Relaxed structures from a DFT study of the aqueous oxidation of the In-Sb bond of In(OH)2(H2O)-SbH2 (a cluster model of InSb) by H2O2; 3 further explicit waters, multistep oxidation

They can include metastable forms and fragments. Learned potentials proposed many of the starting structures.

The reactants' complex (14 H, 1 In, 8 O and 1 Sb atoms, singlet), relaxed in B3LYP-D4 in a continuum of water:
24
pbc="F F F"
O -0.725 2.649 0.23
In -0.471 1.291 -1.359
O 1.321 0.37 -0.688
O -1.607 -0.368 -0.295
Sb -1.307 1.586 -3.989
O -0.017 -2.554 -0.428
O 1.139 -2.187 -1.211
O 0.986 -2.633 2.025
O -1.388 0.927 2.097
O 1.278 0.045 1.997
H -1.355 3.342 -0.019
H 2.105 0.768 -1.098
H -1.061 -1.201 -0.319
H 0.364 -2.675 0.494
H -0.109 2.796 -4.234
H -0.206 0.357 -4.473
H -1.662 -0.099 0.655
H 1.231 -1.192 -1.034
H 1.158 -1.651 2.083
H 1.858 -3.052 2.086
H -1.22 1.714 1.493
H -2.039 1.207 2.757
H 0.373 0.353 2.213
H 1.352 0.205 1.017

The products' complex (14 H, 1 In, 8 O and 1 Sb atoms, singlet), relaxed in B3LYP-D4 in a continuum of water:
24
pbc="F F F"
O -0.935 1.968 -0.944
In 0.065 0.371 -0.067
O 1.726 0.809 1.107
O 1.4 0.356 -1.977
Sb 0.693 -3.137 -0.719
O -1.265 0.515 1.815
O -0.536 -1.581 -0.365
O -0.295 1.795 -3.496
O -2.381 -1.934 1.455
O 0.819 0.441 3.565
H -1.838 2.036 -0.599
H 2.502 0.326 0.784
H 0.897 0.83 -2.693
H 1.531 -0.556 -2.293
H 1.299 -2.539 -2.232
H 2.074 -2.468 0.084
H -1.791 -0.327 1.843
H 0.975 1.239 4.093
H 0.044 2.646 -3.811
H -0.666 1.972 -2.582
H -3.255 -1.935 1.037
H -1.716 -1.907 0.696
H 1.307 0.59 2.702
H -0.655 0.489 2.597

An intermediate (14 H, 1 In, 8 O and 1 Sb atoms, singlet), relaxed in B3LYP-D4 in a continuum of water:
24
pbc="F F F"
O -0.642 2.773 -0.47
In -0.933 0.328 -0.569
O -0.355 0.381 1.476
O -0.374 -1.985 -0.48
Sb -3.429 0.127 -1.772
O 1.726 1.71 -1.127
O 0.979 0.545 -1.582
O -0.566 -2.143 2.256
O 2.266 0.81 1.348
O 2.261 -1.723 -1.181
H 0.308 2.731 -0.743
H -0.801 1.102 1.947
H 0.586 -2.075 -0.706
H -0.447 -2.232 0.476
H -3.909 1.625 -1.074
H -4.008 -0.735 -0.4
H 2.049 1.417 -0.228
H -1.107 3.196 -1.21
H -0.547 -1.153 2.109
H -1.463 -2.34 2.566
H 1.289 0.618 1.476
H 2.692 -0.059 1.313
H 1.899 -0.813 -1.394
H 2.523 -2.105 -2.031

An intermediate (14 H, 1 In, 8 O and 1 Sb atoms, singlet), relaxed in B3LYP-D4 in a continuum of water:
24
pbc="F F F"
O -0.488 -0.167 1.519
In 0.313 0.289 -0.348
O 1.933 1.563 -0.559
O -1.087 2.057 -0.566
Sb 2.192 -2.218 -0.004
O -1.393 -3.029 -0.974
O 1.025 -3.863 0.096
O -2.678 1.341 1.503
O 0.821 3.963 -0.255
O -0.472 -0.731 -1.978
H -0.529 -1.13 1.628
H 2.712 1.199 -0.111
H -0.556 2.881 -0.406
H -2.022 -2.8 -0.273
H 3.093 -2.608 1.389
H 3.33 -2.848 -1.111
H -1.755 1.991 0.167
H 0.136 -3.614 -0.259
H -2.695 1.907 2.29
H -1.923 0.701 1.65
H 1.395 3.148 -0.291
H 0.915 4.305 0.647
H -1.161 -0.189 -2.394
H -1.108 -2.151 -1.362

A reactant or product on its own (6 H, 1 In, 4 O and 1 Sb atoms, singlet), relaxed in B3LYP-D4 in a continuum of water:
12
pbc="F F F"
O -1.559 -1.494 -0.122
In -0.542 0.145 -0.825
O 0.806 -0.485 -2.239
O -1.504 1.909 -1.262
O 0.652 0.706 0.915
Sb 1.912 -0.508 2.073
H -2.258 -1.203 0.483
H 1.145 0.279 -2.73
H -2.246 2.026 -0.649
H 0.979 1.621 0.882
H 2.066 -1.643 0.792
H 0.547 -1.353 2.683
